Relaxed point defects in K4SnSe4 (P-43n)

Each is one defect in a periodic cell, named by the atoms that it adds and removes. Nearby atoms may have rearranged, and its site needn't be the most stable one. Unless it was free, the lattice is the bulk crystal's, which may come from another functional.

Se in place of one K atom (K31Se33Sn8, charge -3), relaxed in r2SCAN+rVV10:
72
Lattice="13.4444 0 0 0 13.4444 0 0 0 13.4444" pbc="T T T"
K 4.549 2.307 0.972
Sn 4.209 7.757 0.996
Se 8.916 8.263 1.213
K 1.472 4.764 1.347
K 8.213 11.477 1.316
Se 11.711 11.952 1.346
Se 1.374 1.271 1.374
Se 11.627 5.25 1.476
Se 1.731 7.989 1.538
Se 4.79 5.367 1.652
K 12.177 8.754 1.721
K 11.546 2.017 1.908
K 2.205 11.202 1.978
Se 5.114 12.87 2.043
K 7.936 5.236 2.128
Se 5.282 9.702 2.09
Se 8.306 2.049 2.153
Sn 6.791 0.547 3.453
K 8.215 8.824 4.291
K 2.122 1.16 4.565
Se 8.271 12.242 4.619
K 11.609 12.188 4.599
K 11.538 5.51 4.755
K 2.109 7.931 4.767
K 4.796 4.908 4.868
Se 1.44 4.66 5.003
Se 11.913 8.736 5.043
Se 5.374 1.769 5.118
Se 11.895 1.9 5.164
K 4.981 11.443 5.189
Se 1.586 11.408 5.275
Se 8.318 5.482 5.42
Se 5.273 8.2 5.57
K 8.682 2.241 5.713
Sn 0.051 3.244 6.56
Sn 13.419 10.005 6.626
Sn 6.814 6.811 6.961
K 8.527 11.428 7.787
Se 1.593 1.769 7.907
Se 12.02 4.56 8.145
Se 11.863 11.382 8.067
K 4.881 2.092 8.18
Se 1.34 8.577 8.198
K 11.424 7.773 8.347
Se 5.402 5.274 8.381
Se 8.23 8.25 8.437
K 2.043 5.331 8.524
K 11.69 1.105 8.616
Se 5.167 12.052 8.561
Se 8.398 1.299 8.828
K 4.641 8.79 8.815
K 1.822 12.028 8.757
K 8.725 4.656 8.931
Sn 6.714 13.325 10.096
K 1.956 1.693 11.258
Se 5.317 1.485 11.435
K 11.366 11.149 11.389
K 12.376 4.457 11.49
Se 8.062 11.732 11.506
Se 2.039 4.768 11.624
Se 11.533 7.848 11.601
K 7.771 8.41 11.607
K 5.191 5.036 11.71
K 1.362 7.985 11.723
Se 11.968 1.194 11.841
Se 4.583 8.226 11.943
Se 1.388 11.648 12.039
Se 8.617 4.992 12.149
K 8.719 1.677 12.358
K 4.763 11.45 12.552
Sn 10.211 6.568 13.311
Sn 13.383 13.218 13.388

Se in place of one K atom (K31Se33Sn8, charge +2, atomic moments summing to 0.6 μB), loosely relaxed in r2SCAN+rVV10:
72
Lattice="13.4444 0 0 0 13.4444 0 0 0 13.4444" pbc="T T T"
Sn 3.37 7.007 0.023
Sn 0.085 0.017 0.082
K 8.835 11.681 1.122
K 4.717 1.606 1.178
Se 8.496 8.375 1.211
Se 12.066 11.999 1.512
Se 1.493 1.491 1.553
Se 11.327 5.373 1.591
Se 1.801 8.138 1.56
Se 5.133 5.89 1.675
K 1.063 4.755 1.848
K 12.128 8.766 1.826
Se 8.07 1.426 1.891
K 8.081 4.617 1.938
K 11.417 1.957 2.072
K 2.159 11.388 2.092
Se 5.545 11.417 2.127
Se 5.902 8.008 2.523
Sn 6.768 13.264 3.348
Se 5.078 1.232 4.603
K 8.808 8.85 4.598
K 4.597 4.454 4.726
K 1.732 1.147 4.783
Se 5.188 8.057 4.834
Se 8.431 12.079 4.81
K 11.715 12.275 4.766
K 11.452 5.547 4.949
K 1.846 7.9 4.863
Se 1.364 4.734 5.127
Se 8.176 5.232 5.107
Se 12.022 8.741 5.153
Se 11.793 2.039 5.388
Se 1.655 11.394 5.405
K 8.491 1.931 5.484
K 4.949 11.42 5.567
Sn 6.751 6.655 6.539
Sn 13.426 3.388 6.754
Sn 0.002 10.073 6.771
K 4.898 1.97 7.844
Se 5.106 5.386 7.905
Se 7.991 8.305 7.924
K 8.583 11.549 7.964
Se 1.597 2.033 8.137
Se 11.878 11.446 8.185
Se 1.358 8.638 8.337
Se 12.064 4.782 8.373
K 11.33 7.976 8.518
Se 8.278 1.451 8.687
K 8.798 4.671 8.655
K 1.929 5.485 8.699
K 4.612 8.825 8.654
Se 5.1 12.093 8.743
K 11.623 1.226 8.765
K 1.794 12.264 8.783
Sn 6.704 0.05 10.086
K 5.49 5.004 11.194
K 7.815 8.607 11.289
K 2.08 1.907 11.406
Se 8.148 11.891 11.403
Se 5.359 1.678 11.457
K 11.453 11.57 11.454
K 1.077 8.873 11.621
K 12.373 4.707 11.697
Se 4.603 8.389 11.829
Se 11.262 8.254 11.921
Se 8.641 5.106 11.951
Se 12.075 1.472 12.053
Se 1.57 12.04 12.076
K 8.806 1.792 12.173
Se 2.319 5.086 12.229
K 4.826 11.616 12.345
Sn 9.966 6.667 13.37

Se in place of one K atom (K31Se33Sn8, charge -2, atomic moments summing to 0.6 μB), relaxed in r2SCAN+rVV10:
72
Lattice="13.4444 0 0 0 13.4444 0 0 0 13.4444" pbc="T T T"
K 4.69 2.153 1.094
Sn 4.235 7.776 1.122
K 8.484 11.461 1.211
Se 1.463 1.343 1.342
K 1.481 4.819 1.322
Se 8.827 8.211 1.283
Se 11.852 11.991 1.397
Se 11.611 5.262 1.496
Se 1.783 8.081 1.615
Se 4.804 5.37 1.653
K 12.174 8.752 1.732
Se 5.266 12.4 1.757
K 11.531 2.027 1.905
K 2.134 11.293 2.016
Se 8.202 1.838 2.053
K 7.961 5.104 2.107
Se 5.376 9.432 2.713
Sn 6.74 0.246 3.321
K 8.443 8.718 4.479
K 1.852 1.169 4.57
Se 8.228 12.097 4.621
K 11.585 12.184 4.641
Se 5.16 1.519 4.807
K 4.733 4.779 4.847
K 11.495 5.507 4.778
K 2.052 7.924 4.84
Se 1.39 4.673 4.998
Se 11.937 8.723 5.071
Se 11.859 1.913 5.179
Se 1.561 11.431 5.31
Se 8.248 5.316 5.406
K 4.899 11.455 5.396
K 8.599 2.09 5.537
Se 5.259 8.123 5.482
Sn 0.004 3.282 6.582
Sn 13.406 10.021 6.666
Sn 6.776 6.709 6.912
K 8.519 11.41 7.834
Se 1.572 1.827 7.923
K 4.886 2.045 8.002
Se 11.827 11.399 8.078
Se 11.987 4.6 8.163
Se 1.348 8.625 8.249
Se 8.204 8.208 8.325
Se 5.325 5.261 8.373
K 11.432 7.805 8.443
K 1.992 5.371 8.485
K 11.654 1.141 8.629
Se 8.349 1.328 8.665
Se 5.123 12.044 8.665
K 1.76 12.108 8.749
K 8.704 4.621 8.89
K 4.657 8.72 8.878
Sn 6.742 13.416 10.059
K 1.992 1.859 11.257
Se 5.367 1.609 11.391
K 11.446 11.232 11.385
Se 8.14 11.817 11.419
K 12.38 4.557 11.496
K 7.905 8.479 11.538
Se 2.044 4.956 11.599
K 5.197 5.164 11.732
Se 11.536 7.951 11.71
K 1.429 8.133 11.776
Se 12.003 1.277 11.865
Se 1.39 11.699 12.015
Se 8.639 5.033 12.111
Se 4.741 8.453 12.18
K 4.664 11.691 12.168
K 8.757 1.739 12.276
Sn 10.186 6.594 13.349
Sn 13.442 13.299 13.376

K in place of one Se atom (K33Se31Sn8, charge +1), loosely relaxed in r2SCAN+rVV10:
72
Lattice="13.4444 0 0 0 13.4444 0 0 0 13.4444" pbc="T T T"
Sn 2.951 6.996 0.359
K 8.72 11.681 1.087
K 4.784 1.958 1.156
Se 1.554 1.254 1.362
Se 8.805 8.333 1.36
Se 11.954 12.025 1.367
Se 4.584 5.314 1.531
Se 11.572 5.402 1.508
K 12.041 8.866 1.61
K 1.225 4.355 1.651
K 2.178 11.517 1.824
K 11.401 2.031 1.898
K 5.702 8.518 1.854
Se 5.408 11.823 1.902
Se 8.101 1.656 1.953
K 7.837 4.982 2.006
Sn 6.741 0.002 3.295
K 1.537 7.896 3.61
K 4.82 4.535 4.627
K 11.664 12.241 4.601
K 1.812 1.025 4.667
Se 5.11 1.312 4.699
K 8.777 8.79 4.658
Se 8.373 12.078 4.653
K 11.33 5.45 4.803
Se 1.405 4.766 4.911
Se 12.078 8.603 4.981
Se 5.417 8.257 5.071
Se 1.728 11.12 5.075
Se 11.932 2.001 5.179
Se 8.116 5.225 5.34
K 8.592 1.975 5.461
K 5.001 11.439 5.492
K 2.933 7.087 6.433
Sn 0.042 3.416 6.571
Sn 0.047 9.972 6.567
Sn 6.698 6.803 6.693
K 4.969 2.142 7.88
K 8.542 11.506 7.861
Se 11.912 11.471 7.859
Se 1.64 2.047 7.971
Se 12.041 4.738 8.175
Se 5.107 5.48 8.17
Se 8.122 8.244 8.178
K 11.367 7.935 8.432
Se 1.292 8.761 8.412
K 11.666 1.24 8.592
Se 5.08 12.178 8.649
K 1.763 12.253 8.631
Se 8.35 1.437 8.651
K 8.678 4.733 8.771
K 1.786 5.334 8.947
K 4.82 8.926 9.025
Sn 6.72 0.078 10.017
K 11.406 11.418 11.222
Se 8.094 11.867 11.342
Se 5.374 1.716 11.388
K 2.07 1.991 11.368
K 7.815 8.548 11.491
K 1.155 8.652 11.539
K 12.236 4.709 11.567
K 5.299 5.148 11.638
Se 11.408 8.106 11.742
Se 12.039 1.454 11.878
Se 1.402 11.874 11.894
Se 1.959 5.301 12.044
Se 8.619 5.125 12.077
K 8.751 1.822 12.186
Se 4.518 8.419 12.227
K 4.7 11.739 12.174
Sn 13.438 13.393 13.322
Sn 10.087 6.694 13.369

K in place of one Se atom (K33Se31Sn8, charge +3), relaxed in r2SCAN+rVV10:
72
Lattice="13.4444 0 0 0 13.4444 0 0 0 13.4444" pbc="T T T"
Sn 10.157 6.715 0.054
K 8.58 11.681 1.093
K 4.773 1.862 1.189
Se 1.643 1.166 1.386
Se 8.66 8.24 1.411
Se 11.723 12.323 1.4
Se 11.849 5.669 1.607
K 1.197 4.17 1.655
K 11.747 9.226 1.703
K 11.302 2.206 1.908
K 2.178 11.496 1.894
Se 5.368 11.985 1.867
Se 8.024 1.792 1.998
K 5.633 8.831 2.047
K 7.636 5.074 2.087
Se 3.968 5.971 2.112
K 0.851 7.376 3.176
Sn 6.746 0.077 3.333
Se 8.358 12.105 4.65
K 1.766 0.886 4.697
Se 5.049 1.316 4.714
K 8.835 8.826 4.708
K 11.645 12.278 4.652
K 4.773 4.438 4.881
K 11.274 5.407 4.907
Se 1.451 4.755 4.952
Se 1.751 10.936 5.034
Se 12.009 8.567 5.059
Se 11.91 2.024 5.163
Se 5.676 8.474 5.211
Se 8.082 5.157 5.354
K 8.597 1.936 5.54
K 4.974 11.568 5.543
K 2.816 7.59 5.887
Sn 0.073 3.36 6.554
Sn 0.034 9.936 6.583
Sn 6.764 6.797 6.719
Se 1.647 1.95 7.929
K 4.929 2.072 7.872
K 8.507 11.392 7.88
Se 11.926 11.459 7.877
Se 4.933 5.571 7.964
Se 12.147 4.731 8.196
Se 8.188 8.048 8.368
Se 1.344 8.721 8.403
K 11.431 7.945 8.491
K 11.668 1.229 8.583
K 1.851 5.439 8.618
Se 8.308 1.527 8.75
K 8.97 4.736 8.694
K 1.732 12.158 8.704
Se 5.059 12.182 8.716
K 4.832 8.924 8.832
Sn 6.729 0.071 10.053
K 5.93 4.718 10.857
K 2.084 1.737 11.22
K 11.401 11.489 11.22
Se 8.094 11.839 11.35
Se 5.347 1.646 11.473
K 12.219 4.754 11.525
K 1.099 8.591 11.527
K 7.957 8.567 11.537
Se 12.195 1.554 11.848
Se 11.386 8.174 11.84
Se 2.17 5.068 11.89
Se 1.306 11.743 12.031
Se 4.56 8.506 12.233
K 4.615 11.885 12.179
K 8.88 1.657 12.267
Se 8.815 4.988 12.264
Sn 3.65 6.473 13.202
Sn 13.416 13.427 13.381

K in place of one Se atom (K33Se31Sn8, charge -1), relaxed in r2SCAN+rVV10:
72
Lattice="13.4444 0 0 0 13.4444 0 0 0 13.4444" pbc="T T T"
Sn 2.96 6.911 0.456
K 4.756 1.975 1.146
K 8.714 11.647 1.115
Se 8.664 8.254 1.25
Se 11.924 12.086 1.313
Se 1.535 1.275 1.358
Se 11.482 5.3 1.444
K 11.879 8.928 1.382
Se 4.607 5.262 1.623
K 1.175 4.348 1.774
K 2.169 11.531 1.843
Se 8.092 1.694 1.928
K 11.389 1.971 1.911
Se 5.426 11.881 1.862
K 5.621 8.54 1.975
K 7.823 4.981 2.062
Sn 6.74 0.051 3.293
K 1.176 7.985 3.591
Se 11.694 8.814 4.45
K 8.652 8.83 4.559
Se 8.389 12.144 4.631
K 11.812 12.075 4.62
K 1.805 0.927 4.699
Se 5.108 1.382 4.68
K 4.737 4.624 4.746
K 11.34 5.652 4.788
Se 1.404 4.95 5.005
Se 1.75 11.089 5.002
Se 5.486 8.297 5.145
Se 12.009 2.042 5.158
Se 8.107 5.196 5.385
K 8.674 1.979 5.452
K 4.936 11.477 5.475
K 2.843 7.481 6.456
Sn 0.111 9.526 6.495
Sn 0.083 3.479 6.585
Sn 6.724 6.806 6.75
Se 11.969 11.304 7.811
K 8.656 11.443 7.822
Se 1.674 2.059 7.944
K 4.994 2.159 7.889
Se 12.062 4.759 8.197
Se 5.071 5.499 8.159
Se 8.194 8.173 8.255
K 11.468 7.99 8.422
K 11.759 1.081 8.485
K 1.732 12.073 8.486
Se 8.409 1.433 8.649
Se 5.132 12.176 8.638
K 8.746 4.73 8.763
Se 1.755 8.891 8.92
K 1.807 5.596 9.013
K 4.89 8.906 9.199
Sn 6.771 0.06 9.995
K 11.487 11.38 11.075
K 2.087 1.957 11.289
Se 8.134 11.858 11.349
Se 5.417 1.696 11.378
K 7.784 8.551 11.497
K 12.271 4.692 11.56
K 5.273 5.155 11.673
Se 11.323 8.014 11.68
Se 12.062 1.468 11.789
K 1.107 8.648 11.817
Se 1.397 11.9 11.859
Se 8.539 5.034 12.037
Se 1.979 5.2 12.143
K 4.67 11.718 12.119
K 8.8 1.777 12.179
Se 4.541 8.394 12.404
Sn 10 6.607 13.319
Sn 13.439 13.419 13.276

K in place of one Se atom (K33Se31Sn8, charge -3), relaxed in r2SCAN+rVV10:
72
Lattice="13.4444 0 0 0 13.4444 0 0 0 13.4444" pbc="T T T"
Sn 3.114 6.866 0.051
K 1.289 9.796 0.674
K 4.61 2.129 1.255
Se 8.862 8.385 1.26
K 9.112 11.831 1.267
Se 4.72 5.275 1.43
Se 1.439 2.102 1.61
Se 11.498 5.352 1.649
Se 12.273 11.857 1.605
K 11.646 1.937 1.918
K 5.815 8.217 1.855
K 7.974 4.847 1.967
K 11.924 8.745 2.018
Se 8.346 1.663 2.063
K 1.264 5.053 2.058
Se 3.782 10.342 2.423
K 1.949 12.68 2.733
Sn 6.536 13.287 2.833
Se 8.159 11.961 4.516
Se 5.079 1.309 4.563
K 2.221 8.464 4.615
K 4.692 4.663 4.671
K 8.701 8.766 4.668
K 11.481 12.325 4.742
K 1.838 1.715 4.788
K 11.413 5.539 4.965
Se 12.027 8.745 5.139
Se 5.395 8.094 5.235
Se 1.299 4.988 5.341
Se 8.223 5.158 5.266
K 4.856 11.426 5.3
K 8.348 1.79 5.364
Se 11.777 2.126 5.454
Se 1.323 11.867 5.617
Sn 6.789 6.636 6.722
Sn 13.361 10.157 6.76
Sn 13.372 3.475 6.873
K 8.418 11.42 7.728
K 4.983 1.886 7.819
Se 1.568 8.623 7.864
Se 1.615 2.104 8.168
Se 5.4 5.149 8.208
Se 8.245 8.123 8.162
Se 11.647 11.264 8.231
Se 12.024 4.758 8.55
K 2.188 5.474 8.491
K 11.462 7.906 8.598
Se 5.23 12.012 8.582
K 8.764 4.532 8.719
K 4.808 8.773 8.728
K 2.001 12.335 8.686
K 11.681 1.069 8.814
Se 8.312 1.258 8.765
Sn 6.693 13.318 10.167
K 1.409 8.277 10.938
K 7.908 8.483 11.417
Se 5.286 1.481 11.502
K 2.009 2.018 11.497
K 5.47 4.948 11.548
Se 1.347 11.358 11.47
K 11.5 11.362 11.532
Se 8.025 11.748 11.609
Se 2.194 5.167 11.696
K 12.469 4.441 11.844
Se 11.979 1.215 12.008
Se 8.796 5.145 11.998
Se 11.777 8.061 11.961
Se 4.764 8.202 11.95
K 8.773 1.773 12.283
K 4.538 11.435 12.722
Sn 0.429 13.293 13.345
Sn 10.216 6.692 13.381

K in place of one Se atom (K33Se31Sn8, charge +2, atomic moments summing to 0.6 μB), relaxed in r2SCAN+rVV10:
72
Lattice="13.4444 0 0 0 13.4444 0 0 0 13.4444" pbc="T T T"
Sn 10.14 6.718 0.048
K 8.578 11.671 1.075
K 4.754 1.893 1.173
Se 1.608 1.182 1.377
Se 8.638 8.251 1.405
Se 11.72 12.321 1.404
K 1.23 4.236 1.554
Se 11.794 5.65 1.629
K 11.747 9.215 1.696
Se 5.379 12.014 1.849
K 11.338 2.205 1.931
K 2.186 11.485 1.873
Se 8.028 1.831 1.995
K 7.498 5.124 2.025
K 5.556 8.826 2.065
Se 3.857 6.07 2.195
K 0.877 7.339 3.081
Sn 6.758 0.096 3.313
Se 8.377 12.127 4.63
K 1.763 0.951 4.676
Se 5.068 1.339 4.707
K 8.854 8.805 4.674
K 11.678 12.269 4.653
K 4.774 4.471 4.803
Se 1.424 4.713 4.933
K 11.303 5.404 4.904
Se 12.054 8.561 5.042
Se 1.737 11.019 5.057
Se 11.885 2.007 5.211
Se 8.098 5.223 5.321
Se 5.706 8.568 5.291
K 8.58 1.985 5.518
K 4.951 11.613 5.534
K 2.838 7.542 5.861
Sn 0.069 3.362 6.576
Sn 0.061 9.929 6.589
Sn 6.758 6.819 6.729
Se 1.634 1.936 7.949
K 4.907 2.063 7.86
Se 4.909 5.548 7.9
K 8.477 11.328 7.86
Se 11.911 11.43 7.872
Se 12.147 4.736 8.217
Se 8.18 7.997 8.439
Se 1.354 8.712 8.411
K 11.443 7.952 8.521
K 11.649 1.205 8.583
Se 8.281 1.557 8.734
K 8.992 4.747 8.679
K 1.859 5.414 8.719
K 1.734 12.157 8.737
Se 5.087 12.153 8.691
K 4.806 8.878 8.958
Sn 6.734 0.058 10.037
K 6.018 4.62 10.733
K 11.427 11.439 11.206
K 2.05 1.903 11.268
Se 8.14 11.851 11.318
Se 5.327 1.6 11.462
K 12.256 4.759 11.555
K 1.214 8.454 11.639
K 7.802 8.562 11.611
Se 12.162 1.531 11.836
Se 11.394 8.177 11.856
Se 2.078 5.183 11.953
Se 1.286 11.712 12.034
Se 8.823 4.984 12.243
K 4.613 11.832 12.151
K 8.873 1.662 12.267
Se 4.469 8.589 12.324
Sn 4.091 6.209 13.118
Sn 13.408 13.413 13.359

K in place of one Se atom (K33Se31Sn8, charge -2, atomic moments summing to 0.7 μB), relaxed in r2SCAN+rVV10:
72
Lattice="13.4444 0 0 0 13.4444 0 0 0 13.4444" pbc="T T T"
Sn 3.076 6.876 0.09
K 1.291 9.778 0.714
K 4.783 2.081 1.166
Se 1.527 1.816 1.306
Se 8.89 8.431 1.276
K 9.137 11.841 1.278
Se 4.667 5.208 1.404
Se 11.511 5.376 1.642
Se 12.307 11.858 1.706
K 11.524 2.028 1.93
K 1.259 4.815 1.86
K 7.978 4.853 1.948
K 5.854 8.098 1.924
Se 8.262 1.637 2.02
K 11.959 8.714 2.112
Se 3.745 10.135 2.522
K 2.036 12.545 2.736
Sn 6.516 13.195 2.829
Se 5.02 1.231 4.488
Se 8.162 11.949 4.523
K 1.819 1.62 4.718
K 4.718 4.625 4.663
K 2.189 8.291 4.705
K 8.683 8.747 4.698
K 11.464 12.316 4.835
K 11.388 5.562 4.974
Se 1.332 4.927 5.186
Se 8.202 5.126 5.25
Se 12.016 8.766 5.227
K 8.321 1.773 5.332
Se 11.814 2.114 5.32
Se 5.39 8.062 5.255
K 4.842 11.356 5.345
Se 1.344 11.895 5.669
Sn 6.786 6.603 6.731
Sn 13.398 3.464 6.757
Sn 13.391 10.181 6.802
K 8.444 11.377 7.749
K 4.99 1.856 7.775
Se 1.579 8.68 7.981
Se 1.611 2.092 8.079
Se 5.381 5.119 8.207
Se 8.257 8.073 8.18
Se 11.726 11.301 8.327
Se 12.016 4.763 8.395
K 2.151 5.485 8.461
K 11.469 7.914 8.634
Se 5.214 11.978 8.595
K 11.646 1.133 8.704
Se 8.314 1.21 8.705
K 8.747 4.504 8.709
K 4.849 8.733 8.735
K 1.978 12.318 8.782
Sn 6.688 13.309 10.139
K 1.464 8.52 11.053
Se 5.32 1.545 11.423
K 2.063 2.007 11.383
K 7.869 8.513 11.429
K 5.435 4.997 11.526
K 11.432 11.425 11.549
Se 8.023 11.779 11.634
K 12.402 4.574 11.684
Se 2.129 5.225 11.687
Se 1.634 11.858 11.847
Se 11.831 1.367 11.918
Se 8.818 5.235 11.985
Se 11.828 8.138 11.998
Se 4.709 8.265 12.004
K 8.657 1.846 12.245
K 4.791 11.442 13.02
Sn 10.242 6.755 13.389
Sn 0.124 13.44 13.376

K in place of one Sn atom (K33Se32Sn7, charge -3), relaxed in r2SCAN+rVV10:
72
Lattice="13.4444 0 0 0 13.4444 0 0 0 13.4444" pbc="T T T"
K 3.355 6.722 -0.001
K 4.726 1.759 1.212
K 8.691 11.579 1.16
Se 1.41 1.478 1.433
Se 8.693 8.293 1.403
Se 11.92 12.035 1.457
K 1.405 4.88 1.609
Se 11.469 5.316 1.568
Se 4.881 4.79 1.664
K 5.307 8.334 1.837
Se 1.834 8.388 1.932
K 12.237 8.756 1.873
Se 8.215 1.495 2.04
K 11.479 2.067 1.997
K 7.924 4.846 2.032
Se 5.371 11.801 2.023
K 1.995 11.441 2.08
Sn 6.755 13.394 3.391
K 1.847 1.253 4.649
K 4.724 4.639 4.718
K 8.684 8.72 4.653
K 11.63 12.224 4.703
Se 5.175 1.289 4.828
Se 8.346 11.994 4.765
K 11.471 5.561 4.855
K 1.993 7.932 4.96
Se 1.348 4.696 5.074
Se 5.308 8.157 5.241
Se 11.948 8.763 5.226
Se 11.818 1.952 5.268
Se 8.243 5.264 5.309
Se 1.546 11.549 5.432
K 8.534 2.017 5.504
K 4.874 11.374 5.465
Sn 13.408 3.329 6.667
Sn 6.745 6.722 6.72
Sn 13.41 10.113 6.77
K 8.535 11.428 7.939
Se 1.543 1.893 8.007
K 4.872 2.069 7.977
Se 8.243 8.181 8.128
Se 11.946 4.679 8.212
Se 5.308 5.287 8.199
Se 11.82 11.487 8.172
Se 1.349 8.743 8.363
K 1.992 5.507 8.476
K 11.472 7.883 8.583
Se 5.175 12.156 8.613
K 11.63 1.217 8.737
Se 8.345 1.45 8.678
K 4.725 8.806 8.721
K 8.682 4.723 8.788
K 1.848 12.188 8.789
Sn 6.753 0.05 10.052
Se 5.368 1.643 11.418
K 1.991 2.004 11.358
K 7.923 8.596 11.408
K 11.48 11.375 11.444
Se 8.215 11.947 11.4
Se 1.832 5.059 11.507
K 12.234 4.687 11.562
K 5.305 5.108 11.6
K 1.409 8.563 11.822
Se 4.881 8.654 11.776
Se 11.469 8.126 11.869
Se 11.919 1.41 11.984
Se 8.69 5.151 12.038
Se 1.411 11.966 12.006
K 4.726 11.685 12.23
K 8.689 1.864 12.281
Sn 13.418 0 13.442
Sn 10.081 6.722 13.442

K in place of one Sn atom (K33Se32Sn7, charge -2, atomic moments summing to 0.6 μB), relaxed in r2SCAN+rVV10:
72
Lattice="13.4444 0 0 0 13.4444 0 0 0 13.4444" pbc="T T T"
K 3.357 6.72 0.004
Sn 10.082 6.722 -0.001
K 4.718 1.738 1.218
K 8.712 11.594 1.17
Se 1.421 1.485 1.426
Se 8.686 8.296 1.394
Se 11.948 12.025 1.463
Se 11.475 5.321 1.569
K 1.36 4.843 1.651
Se 4.844 4.807 1.685
Se 1.877 8.381 1.938
K 5.356 8.378 1.87
K 12.238 8.754 1.872
Se 8.185 1.515 2.027
K 11.465 2.056 1.998
K 7.932 4.855 2.041
Se 5.366 11.802 2.009
K 2.006 11.479 2.101
Sn 6.752 13.392 3.384
K 1.836 1.242 4.657
K 8.696 8.721 4.66
K 11.631 12.229 4.712
Se 5.163 1.291 4.805
K 4.712 4.618 4.774
Se 8.344 11.994 4.752
K 11.453 5.554 4.869
K 1.996 7.933 4.999
Se 1.349 4.705 5.069
Se 5.297 8.147 5.228
Se 11.972 8.755 5.209
Se 11.818 1.963 5.267
Se 8.219 5.258 5.305
Se 1.556 11.53 5.429
K 8.531 2.009 5.507
K 4.883 11.381 5.476
Sn 13.409 3.333 6.664
Sn 6.735 6.721 6.719
Sn 13.411 10.108 6.774
K 8.533 11.435 7.934
Se 1.555 1.913 8.009
K 4.883 2.062 7.964
Se 8.221 8.187 8.13
Se 11.971 4.688 8.228
Se 5.299 5.295 8.212
Se 11.82 11.477 8.173
K 1.997 5.512 8.429
Se 1.349 8.737 8.369
K 11.453 7.89 8.571
Se 5.162 12.154 8.634
K 11.631 1.212 8.728
Se 8.344 1.45 8.689
K 4.711 8.828 8.66
K 8.696 4.723 8.779
K 1.835 12.201 8.781
Sn 6.751 0.051 10.057
K 2.008 1.962 11.337
Se 5.365 1.641 11.432
K 7.936 8.585 11.397
K 11.465 11.387 11.443
Se 8.184 11.926 11.413
Se 1.876 5.069 11.499
K 12.229 4.691 11.564
K 5.362 5.058 11.576
K 1.355 8.604 11.796
Se 4.84 8.634 11.756
Se 11.472 8.122 11.87
Se 11.946 1.42 11.978
Se 8.689 5.147 12.047
Se 1.419 11.959 12.013
K 4.715 11.709 12.225
K 8.71 1.849 12.271
Sn 13.427 0 13.442

Sn in place of one Se atom (K32Se31Sn9, charge -2), relaxed in r2SCAN+rVV10:
72
Lattice="13.4444 0 0 0 13.4444 0 0 0 13.4444" pbc="T T T"
Sn 13.415 0.024 0
Sn 3.377 6.726 0.099
Se 4.939 4.913 1.139
K 4.707 1.734 1.165
K 8.694 11.635 1.21
Se 8.806 8.329 1.382
Se 1.427 1.457 1.471
Se 11.929 12.048 1.46
Se 11.444 5.295 1.564
K 1.201 4.705 1.684
K 5.654 8.471 1.903
K 12.2 8.767 1.885
Se 8.16 1.552 1.963
K 7.986 4.86 1.976
Sn 2.107 8.212 1.987
Se 5.271 11.79 2.041
K 11.422 2.033 2.058
K 1.955 11.584 2.17
Sn 6.701 13.434 3.342
K 4.593 4.847 4.411
K 1.813 1.297 4.739
Se 5.124 1.435 4.707
K 8.709 8.735 4.695
Se 8.296 12.028 4.742
K 11.595 12.276 4.739
K 11.471 5.585 4.873
Se 1.311 4.847 5
Se 5.267 8.104 5.148
Se 8.24 5.251 5.233
Se 11.976 8.807 5.246
Se 11.803 1.994 5.335
K 2.015 7.97 5.278
K 4.857 11.35 5.425
K 8.503 2.004 5.502
Se 1.524 11.573 5.478
Sn 0.008 3.422 6.684
Sn 6.719 6.69 6.655
Sn 13.377 10.17 6.839
K 4.921 1.989 7.889
K 8.512 11.393 7.912
Se 1.625 2.028 8.12
Se 5.254 5.211 8.083
Se 8.176 8.15 8.153
Se 11.783 11.535 8.219
Se 12.005 4.742 8.33
Se 1.329 8.792 8.443
K 2.002 5.513 8.566
K 11.405 7.906 8.556
Se 8.308 1.345 8.718
K 11.656 1.283 8.729
K 8.726 4.687 8.697
K 4.718 8.684 8.712
Se 5.14 11.995 8.654
K 1.839 12.307 8.776
Sn 6.697 13.379 10.075
Se 5.306 1.525 11.427
K 2.025 2.033 11.418
K 5.482 4.916 11.36
K 7.943 8.482 11.396
K 11.413 11.413 11.47
Se 8.099 11.805 11.46
K 12.342 4.75 11.608
Se 2.082 5.245 11.786
Se 11.49 8.128 11.827
K 1.275 8.693 11.772
Se 4.81 8.178 11.881
Se 11.964 1.493 12.004
Se 8.756 5.139 11.988
Se 1.408 12.027 11.979
K 8.693 1.827 12.215
K 4.667 11.438 12.282
Sn 10.128 6.714 13.404
